Relaxed crystal structures

Li3CoN2 (Ibam), relaxed in r2SCAN:
{"group": "Ibam", "cell": {"a": 4.765, "b": 9.544, "c": 4.718}, "sites": [["Co", "4a", 0, 0, 0.25], ["Li", "4b", 0.5, 0, 0.25], ["Li", "8g", 0, 0.2575, 0.25], ["N", "8j", 0.2218, 0.1164, 0]]}

Co4VN5 (I-4), relaxed in r2SCAN:
{"group": "I-4", "cell": {"a": 6.828, "c": 4.369}, "sites": [["V", "2a", 0, 0, 0], ["Co", "8g", 0.1987, 0.4013, 0.0063], ["N", "2c", 0, 0.5, 0.25], ["N", "8g", 0.8033, 0.0968, 0.2431]]}

CoMn4N4 (I4/mmm), relaxed in r2SCAN:
{"group": "I4/mmm", "cell": {"a": 2.938, "c": 19.739}, "sites": [["Co", "2a", 0, 0, 0], ["Mn", "4e", 0, 0, 0.1985], ["Mn", "4e", 0, 0, 0.4102], ["N", "4e", 0, 0, 0.0939], ["N", "4e", 0, 0, 0.3013]]}

CoMn4N4 (I4/m), relaxed in r2SCAN:
{"group": "I4/m", "cell": {"a": 6.421, "c": 4.12}, "sites": [["Co", "2a", 0, 0, 0], ["Mn", "8h", 0.2023, 0.4032, 0], ["N", "8h", 0.2921, 0.103, 0]]}

Li5CoN3 (Imm2), relaxed in r2SCAN:
{"group": "Imm2", "cell": {"a": 3.333, "b": 10.096, "c": 4.761}, "sites": [["Co", "2b", 0, 0.5, 0.75], ["Li", "2b", 0, 0.5, 0.2477], ["Li", "4d", 0, 0.1785, 0.2214], ["Li", "4d", 0, 0.1633, 0.7213], ["N", "2a", 0, 0, 0.0304], ["N", "4d", 0, 0.3462, 0.9658]]}

Li5CoN3 (C2221), relaxed in r2SCAN:
{"group": "C222_1", "cell": {"a": 4.779, "b": 14.182, "c": 4.754}, "sites": [["Co", "4b", 0, 0.0831, 0.25], ["Li", "4b", 0, 0.2549, 0.25], ["Li", "4b", 0, 0.4178, 0.25], ["Li", "4b", 0, 0.5807, 0.25], ["Li", "4b", 0, 0.7475, 0.25], ["Li", "4b", 0, 0.9112, 0.25], ["N", "4a", 0.2125, 0, 0], ["N", "8c", 0.232, 0.1589, 0.4728]]}

Li5CoN3 (Pmmn), relaxed in r2SCAN:
{"group": "Pmmn", "origin": 1, "cell": {"a": 3.339, "b": 10.084, "c": 4.769}, "sites": [["Co", "2a", 0, 0, 0.0403], ["Li", "2a", 0, 0, 0.5367], ["Li", "4e", 0, 0.3237, -0.0201], ["Li", "4e", 0, 0.333, 0.4816], ["N", "2b", 0, 0.5, 0.1765], ["N", "4e", 0, 0.1542, 0.2562]]}

Li5CoN3 (C2/m), relaxed in r2SCAN:
{"group": "C2/m", "cell": {"a": 4.793, "b": 14.185, "c": 4.797, "beta": 88.16}, "sites": [["Co", "4g", 0, 0.0866, 0], ["Li", "4g", 0, 0.2577, 0], ["Li", "4g", 0, 0.4191, 0], ["Li", "4h", 0, 0.0815, 0.5], ["Li", "4h", 0, 0.247, 0.5], ["Li", "4h", 0, 0.4153, 0.5], ["N", "4i", 0.217, 0, 0.2164], ["N", "8j", 0.2322, 0.1586, 0.7641]]}
